Relaxed surfaces of Fe3CoSc2 (Cmcm)

Miller indices refer to the conventional cell with roughly a = 5.0 Å, b = 8.6 Å, c = 8.1 Å. A slab's termination, or an adsorbate's site, needn't be the most stable one. Unless it was free, the lattice is the bulk crystal's, which may come from another functional.

A (110) slab (6 Co, 18 Fe and 12 Sc atoms, net moment 43.7 μB), relaxed in r2SCAN:
36
Lattice="4.9513 0 0 0 8.147 0 0 0 26.4686" pbc="T T F"
Sc 2.437 4.493 7.414
Sc 2.437 7.728 7.414
Fe 4.922 6.11 7.561
Co 1.25 2.037 8.347
Fe 3.673 2.037 8.264
Fe 0.002 0.018 8.903
Fe 0.002 4.056 8.903
Fe 1.29 6.11 9.583
Co 3.714 6.11 9.599
Sc 2.501 0.498 10.348
Sc 2.501 3.575 10.348
Fe 4.951 2.037 10.408
Fe 2.535 6.11 11.746
Sc 0.041 4.583 11.79
Sc 0.041 7.637 11.79
Fe 1.255 2.037 12.543
Co 3.747 2.037 12.535
Fe 2.53 0 13.234
Fe 2.53 4.073 13.234
Co 1.314 6.11 13.933
Fe 3.805 6.11 13.926
Sc 0.068 0.51 14.679
Fe 2.525 2.037 14.723
Sc 0.068 3.564 14.679
Sc 2.56 4.572 16.121
Fe 0.11 6.11 16.061
Sc 2.56 7.649 16.121
Co 1.347 2.037 16.87
Fe 3.771 2.037 16.886
Fe 0.107 4.091 17.565
Fe 0.107 8.129 17.565
Co 3.81 6.11 18.121
Fe 1.388 6.11 18.205
Fe 0.139 2.037 18.907
Sc 2.623 0.419 19.055
Sc 2.623 3.654 19.055

A (010) slab (6 Co, 18 Fe and 12 Sc atoms, net moment 44.7 μB), relaxed in r2SCAN:
36
Lattice="5.0056 0 0 0 8.147 0 0 0 26.2859" pbc="T T F"
Sc 2.503 0.432 7.396
Sc 2.503 3.642 7.396
Co 0 2.037 7.626
Fe 1.284 6.11 8.214
Fe 3.722 6.11 8.214
Fe 0 4.092 8.861
Fe 0 8.129 8.861
Fe 1.285 2.037 9.569
Fe 3.721 2.037 9.569
Sc 2.503 4.567 10.285
Co 0 6.11 10.303
Sc 2.503 7.654 10.285
Sc 0 0.509 11.718
Co 2.503 2.037 11.717
Sc 0 3.564 11.718
Fe 1.243 6.11 12.416
Fe 3.762 6.11 12.416
Fe 2.503 0 13.143
Fe 2.503 4.073 13.143
Fe 1.243 2.037 13.87
Fe 3.762 2.037 13.87
Sc 0 4.583 14.567
Co 2.503 6.11 14.569
Sc 0 7.638 14.567
Sc 2.503 0.493 16.001
Co 0 2.037 15.982
Sc 2.503 3.58 16.001
Fe 1.285 6.11 16.717
Fe 3.721 6.11 16.717
Fe 0 0.018 17.425
Fe 0 4.055 17.425
Fe 1.284 2.037 18.072
Fe 3.722 2.037 18.072
Co 0 6.11 18.66
Sc 2.503 4.505 18.89
Sc 2.503 7.715 18.89

A (001) slab (8 Co, 24 Fe and 16 Sc atoms, net moment 58 μB), relaxed in r2SCAN:
48
Lattice="4.9513 0 0 0.1092 8.6381 0 0 0 31.1939" pbc="T T F"
Fe 4.854 0.068 7.658
Sc 0.115 2.971 8.028
Sc 2.534 7.086 8.016
Fe 1.308 0.718 9.465
Co 3.716 0.737 9.512
Fe 2.562 2.865 9.484
Co 1.324 5.012 9.497
Fe 3.824 5.011 9.505
Fe 0.119 7.139 9.471
Sc 0.046 2.881 11.017
Sc 2.573 7.191 11.023
Fe 2.543 4.311 11.523
Fe 0.119 8.634 11.52
Sc 2.494 1.444 12.027
Sc 5.016 5.765 12.047
Fe 4.951 1.464 13.555
Fe 1.25 3.605 13.562
Co 3.753 3.602 13.56
Fe 2.524 5.786 13.561
Co 1.331 7.923 13.555
Fe 3.781 7.925 13.557
Sc 2.491 1.443 15.084
Sc 5.021 5.759 15.092
Fe 4.95 0.001 15.596
Fe 2.531 4.318 15.597
Sc 0.039 2.876 16.11
Sc 2.57 7.198 16.102
Fe 1.28 0.714 17.632
Co 3.729 0.717 17.634
Fe 2.531 2.855 17.639
Co 1.308 5.034 17.638
Fe 3.81 5.032 17.637
Fe 0.115 7.171 17.633
Sc 2.575 7.192 19.147
Sc 0.037 2.876 19.167
Fe 4.938 0.008 19.671
Fe 2.52 4.323 19.674
Sc 2.484 1.438 20.176
Sc 5.018 5.766 20.171
Fe 4.919 1.454 21.71
Fe 1.222 3.601 21.729
Co 3.766 3.582 21.682
Fe 2.521 5.818 21.723
Co 1.316 7.945 21.697
Fe 3.767 7.946 21.689
Sc 2.415 1.348 23.166
Sc 0.105 5.871 23.178
Fe 2.628 4.251 23.536

A (011) slab (8 Co, 24 Fe and 16 Sc atoms, net moment 57.9 μB), relaxed in r2SCAN:
48
Lattice="5.0056 0 0 0 11.8059 0 0 0 26.4394" pbc="T T F"
Sc 0 1.112 7.555
Fe 1.256 10.215 7.963
Fe 3.749 10.215 7.963
Sc 2.503 7.655 8.114
Co 0 3.825 8.589
Fe 0 6.262 8.808
Fe 2.503 0.292 8.865
Sc 2.503 4.752 9.292
Co 0 8.663 9.314
Fe 1.24 2.219 9.777
Fe 3.766 2.219 9.777
Sc 0 11.428 10.174
Sc 2.503 9.685 10.428
Fe 1.274 7.062 10.733
Fe 3.732 7.062 10.733
Sc 0 4.497 11.101
Co 2.503 0.654 11.288
Fe 2.503 3.095 11.734
Fe 0 8.989 11.775
Co 2.503 5.534 12.211
Sc 0 1.719 12.368
Fe 1.259 10.928 12.734
Fe 3.747 10.928 12.734
Sc 2.503 8.311 13.102
Sc 0 6.586 13.337
Fe 1.244 3.97 13.705
Fe 3.762 3.97 13.705
Sc 2.503 1.372 14.071
Co 0 9.364 14.229
Fe 2.503 5.909 14.664
Fe 0 11.803 14.706
Co 0 2.438 15.152
Sc 2.503 10.401 15.339
Fe 1.229 7.836 15.706
Fe 3.776 7.836 15.706
Sc 0 5.213 16.011
Sc 2.503 3.469 16.265
Fe 1.263 0.873 16.662
Fe 3.742 0.873 16.662
Co 2.503 6.234 17.126
Sc 0 10.146 17.147
Fe 0 2.8 17.574
Fe 2.503 8.636 17.631
Co 2.503 11.073 17.851
Sc 0 7.243 18.326
Fe 1.247 4.683 18.477
Fe 3.759 4.683 18.477
Sc 2.503 1.98 18.884

A (112) slab (8 Co, 24 Fe and 16 Sc atoms, net moment 58.6 μB), relaxed in r2SCAN:
48
Lattice="4.9513 0 0 -0.1092 11.8739 0 0 0 26.506" pbc="T T F"
Sc 2.523 0.691 7.569
Fe 1.188 10.029 7.938
Sc 4.841 7.41 8.095
Co 3.646 10.028 8.077
Fe 2.365 3.513 8.393
Fe 0.045 0.022 8.869
Fe 2.385 5.908 8.895
Sc 4.878 4.486 9.337
Fe 2.41 8.398 9.314
Co 1.247 1.936 9.785
Fe 3.688 1.939 9.781
Sc 2.401 11.182 10.216
Sc -0.061 9.43 10.429
Fe 3.715 6.812 10.739
Co 1.181 6.81 10.754
Sc 2.45 4.197 11.143
Fe 0 0.339 11.316
Fe -0.003 2.803 11.759
Fe 2.43 8.717 11.792
Fe 0.002 5.264 12.236
Sc 2.494 1.407 12.399
Fe 1.146 10.641 12.786
Co 3.65 10.644 12.774
Sc -0.037 8.025 13.133
Sc 2.458 6.297 13.373
Fe 1.275 3.681 13.72
Co 3.722 3.678 13.732
Sc 0.036 1.041 14.107
Fe 2.419 9.058 14.27
Fe -0.009 5.605 14.714
Fe 2.424 11.518 14.747
Fe 2.53 2.109 15.19
Sc -0.028 10.125 15.363
Co 1.24 7.512 15.752
Fe 3.657 7.51 15.767
Sc 2.482 4.892 16.077
Sc 0.02 3.14 16.29
Co 1.284 0.512 16.721
Fe 3.794 0.509 16.725
Fe 0.011 5.924 17.192
Sc 2.494 9.836 17.169
Fe 2.486 2.426 17.637
Fe 0.036 8.414 17.611
Fe 0.056 10.809 18.113
Co 3.726 4.294 18.429
Sc 2.531 6.911 18.411
Fe 1.233 4.292 18.568
Sc 0.007 1.757 18.937
